Relaxed structures: R-3 CaPtF6(01-12) on Cmcm Ta3N5(001)

2 cells of CaPtF6(01-12) on 3 of Ta3N5(001), with [2-201] along [310]; the film is strained by +1.0% and +0.6% in the plane and +0.8% along its normal. The learned potential PET-MAD placed the film on the substrate, for up to three pairs of terminations. DFT then relaxed up to 6 Å on each side of the interface, with the rest of the substrate held and the rest of the film rigid, and the same atoms of each slab alone.

The interface (10 Ca, 60 F, 75 N, 10 Pt and 45 Ta atoms), relaxed in r2SCAN+rVV10:
200
Lattice="5.811 5.1202 0 -5.811 5.1202 0 0 0 57.6" pbc="T T F"
N -1.94 2.02 6.695
N 1.934 2.02 6.695
N -0.003 7.14 6.695
Ta -0.003 1.461 6.961
Ta -1.94 6.581 6.961
Ta 1.934 6.581 6.961
N -1.939 4.817 7.418
N 1.935 4.817 7.418
N -0.002 9.937 7.418
Ta -1.938 3.241 8.521
Ta 1.936 3.241 8.521
Ta -0.001 8.361 8.521
N -0.001 2.507 8.63
N -1.938 7.627 8.63
N 1.936 7.627 8.63
N -1.935 4.658 10.029
N 1.939 4.658 10.029
N 0.002 9.778 10.029
N -1.938 1.987 10.432
N 1.937 1.987 10.432
N -0.001 7.107 10.432
Ta 0.002 1.381 10.63
Ta -1.935 6.501 10.63
Ta 1.939 6.501 10.63
Ta -1.937 3.752 11.842
Ta 1.937 3.752 11.842
Ta 0 8.872 11.842
N 0 3.158 11.982
N -1.937 8.278 11.982
N 1.937 8.278 11.982
N 0 0.482 12.45
N -1.937 5.602 12.45
N 1.937 5.602 12.45
Ta 0 2.016 13.794
N -1.937 2.694 13.794
N 1.937 2.694 13.794
Ta -1.937 7.136 13.794
Ta 1.937 7.136 13.794
N 0 7.814 13.794
N 0 0.482 15.138
N -1.937 5.602 15.138
N 1.937 5.602 15.138
N 0 3.158 15.605
N -1.937 8.278 15.605
N 1.937 8.278 15.605
Ta -1.937 3.752 15.745
Ta 1.937 3.752 15.745
Ta 0 8.872 15.745
Ta 0 1.369 16.978
Ta -1.937 6.489 16.978
Ta 1.937 6.489 16.978
N -1.937 1.963 17.118
N 1.937 1.963 17.118
N 0 7.083 17.118
N -1.937 4.639 17.586
N 1.937 4.639 17.586
N 0 9.759 17.586
N 0 2.426 18.93
Ta -1.937 3.104 18.93
Ta 1.937 3.104 18.93
N -1.937 7.547 18.93
N 1.937 7.547 18.93
Ta 0 8.224 18.93
N -1.937 4.639 20.274
N 1.937 4.639 20.274
N 0 9.759 20.274
N -1.937 1.963 20.741
N 1.937 1.963 20.741
N 0 7.083 20.741
Ta 0 1.369 20.881
Ta -1.937 6.489 20.881
Ta 1.937 6.489 20.881
Ta -1.937 3.752 22.115
Ta 1.937 3.752 22.115
Ta 0 8.872 22.115
N 0 3.158 22.255
N -1.937 8.278 22.255
N 1.937 8.278 22.255
N 0 0.482 22.722
N -1.937 5.602 22.722
N 1.937 5.602 22.722
Ta 0 2.016 24.066
N -1.937 2.694 24.066
N 1.937 2.694 24.066
Ta -1.937 7.136 24.066
Ta 1.937 7.136 24.066
N 0 7.814 24.066
N 0 0.482 25.41
N -1.937 5.602 25.41
N 1.937 5.602 25.41
N 0 3.158 25.877
N -1.937 8.278 25.877
N 1.937 8.278 25.877
Ta -1.937 3.752 26.017
Ta 1.937 3.752 26.017
Ta 0 8.872 26.017
Ta -0.002 1.437 27.221
Ta -1.914 6.488 27.231
Ta 1.921 6.49 27.241
N -1.952 1.971 27.449
N 1.953 1.968 27.438
N 0.002 7.104 27.38
N -1.92 4.646 27.822
N 1.942 4.633 27.827
N 0.007 9.796 27.83
N 0.006 2.479 29.236
Ta 0.018 8.47 29.25
Ta -1.989 3.183 29.325
Ta 1.955 3.164 29.3
N -1.848 7.575 29.306
N 1.844 7.594 29.307
N 1.928 4.733 30.416
N -1.983 4.775 30.461
N 0.006 9.864 30.548
Ta -0.018 1.422 30.956
N -1.951 1.966 30.967
Ta 1.987 6.442 31.046
Ta -1.962 6.518 30.996
N 1.943 1.896 31.055
N 0.045 6.986 31.582
F 0.027 3.58 32.332
F 3.99 3.561 32.454
F 2.367 6.025 32.975
F -0.432 1.129 33.119
F -1.698 6.237 33.295
Pt -0.35 7.756 33.402
F 0.958 9.187 33.353
F 1.89 2.3 33.922
Pt 0.017 2.784 34.07
F -1.836 3.337 34.272
Ca 2.918 4.527 34.416
Ca -3.236 5.034 34.417
F 0.845 6.999 34.735
F 0.648 4.366 34.977
F -1.01 8.644 35.231
F 0.075 1.913 35.82
F 3.091 6.356 35.86
F -2.782 6.579 35.942
F -3.543 4.188 36.726
F 2.466 4.087 36.987
F -0.772 5.006 37.035
F 5.125 5.012 37.247
Ca 0.343 8.119 37.338
Pt -2.494 5.702 37.644
Ca 0.435 3.144 37.67
Pt 3.365 5.697 37.66
F -4.2 6.379 38.238
F 1.611 6.379 38.238
F -1.562 2.187 38.257
F -1.562 7.307 38.257
F -2.092 4.913 39.368
F 3.719 4.913 39.368
F 0.725 3.933 39.712
F 0.725 9.053 39.712
F 0.187 1.541 40.825
F 0.187 6.662 40.825
F -2.989 7.594 40.842
F 2.822 7.595 40.842
Pt 1.1 3.144 41.45
Ca -1.808 5.707 41.448
Ca 4.003 5.707 41.448
Pt 1.1 8.264 41.45
F -0.624 3.819 42.054
F -3.797 4.747 42.072
F 2.014 4.747 42.072
F -0.624 8.939 42.054
F 1.483 2.353 43.183
F 1.483 7.473 43.183
F -1.511 1.373 43.528
F -1.511 6.493 43.528
F -2.048 4.101 44.641
F 3.763 4.101 44.641
F -5.225 5.034 44.658
F 0.587 5.034 44.658
Ca 1.767 3.147 45.263
Pt -1.136 5.704 45.265
Pt 4.675 5.704 45.265
Ca 1.767 8.268 45.263
F -0.185 2.166 45.884
F -2.845 6.415 45.868
F 2.966 6.415 45.868
F -0.185 7.286 45.884
F -0.769 4.863 46.979
F 5.043 4.863 46.979
F -3.719 3.925 47.366
F 2.092 3.925 47.366
F -1.653 2.349 48.498
F -1.653 7.469 48.498
F 1.461 1.552 48.558
F 1.461 6.672 48.558
Ca -0.457 0.502 49.009
Ca -0.457 5.622 49.009
Pt -3.332 3.104 49.122
Pt 2.479 3.104 49.122
F 0.795 3.877 49.746
F -2.332 4.665 49.696
F 3.479 4.665 49.696
F 0.795 8.997 49.746
F -2.957 7.391 50.796
F 2.854 7.391 50.796

The strained slab of R-3 CaPtF6(01-12) alone (10 Ca, 60 F and 10 Pt atoms), relaxed in r2SCAN+rVV10:
80
Lattice="5.811 5.1202 0 -5.811 5.1202 0 0 0 32" pbc="T T F"
F -0.607 4.067 6.682
F -0.604 9.189 6.684
F 1.434 2.444 7.716
F 1.434 7.564 7.717
F -1.255 1.673 7.766
F -1.256 6.794 7.766
Pt -0.242 3.221 8.348
Pt -0.242 8.341 8.349
Ca -3.126 5.81 8.428
Ca 2.685 5.81 8.429
F -5.026 4.766 8.929
F 0.784 4.767 8.927
F -1.918 3.986 8.974
F 3.894 3.987 8.975
F 0.143 2.371 10.091
F 0.142 7.491 10.091
F -2.804 6.559 10.479
F 3.007 6.56 10.479
F -3.382 4.151 11.591
F 2.429 4.152 11.591
F -0.725 5.023 11.606
F 5.086 5.023 11.606
Ca 0.465 3.146 12.166
Pt -2.434 5.734 12.197
Pt 3.377 5.734 12.197
Ca 0.464 8.266 12.166
F -1.515 2.214 12.806
F -4.153 6.407 12.787
F 1.658 6.407 12.787
F -1.515 7.335 12.806
F -2.046 4.94 13.917
F 3.765 4.94 13.917
F 0.771 3.961 14.262
F 0.771 9.081 14.262
F 0.234 1.569 15.374
F 0.234 6.689 15.374
F -2.943 7.622 15.391
F 2.868 7.622 15.391
Pt 1.146 3.172 15.999
Ca -1.762 5.735 15.997
Ca 4.049 5.735 15.997
Pt 1.146 8.292 15.999
F -0.578 3.847 16.603
F -3.751 4.774 16.621
F 2.06 4.774 16.621
F -0.578 8.967 16.603
F 1.53 2.38 17.732
F 1.53 7.5 17.732
F -1.464 1.401 18.077
F -1.464 6.521 18.077
F -2.002 4.129 19.19
F 3.809 4.129 19.19
F -5.178 5.062 19.207
F 0.633 5.062 19.207
Ca 1.814 3.175 19.812
Pt -1.089 5.732 19.814
Pt 4.722 5.732 19.814
Ca 1.814 8.295 19.812
F -0.139 2.194 20.433
F -2.799 6.443 20.417
F 3.013 6.443 20.417
F -0.139 7.314 20.433
F -0.722 4.89 21.528
F 5.089 4.89 21.528
F -3.673 3.952 21.915
F 2.138 3.952 21.915
F -1.607 2.376 23.047
F -1.607 7.497 23.047
F 1.507 1.58 23.107
F 1.507 6.7 23.107
Ca -0.411 0.53 23.558
Ca -0.411 5.65 23.558
Pt -3.286 3.131 23.672
Pt 2.525 3.131 23.672
F -2.286 4.692 24.245
F 3.525 4.692 24.245
F 0.842 3.904 24.295
F 0.842 9.024 24.295
F -2.911 7.419 25.345
F 2.9 7.419 25.345
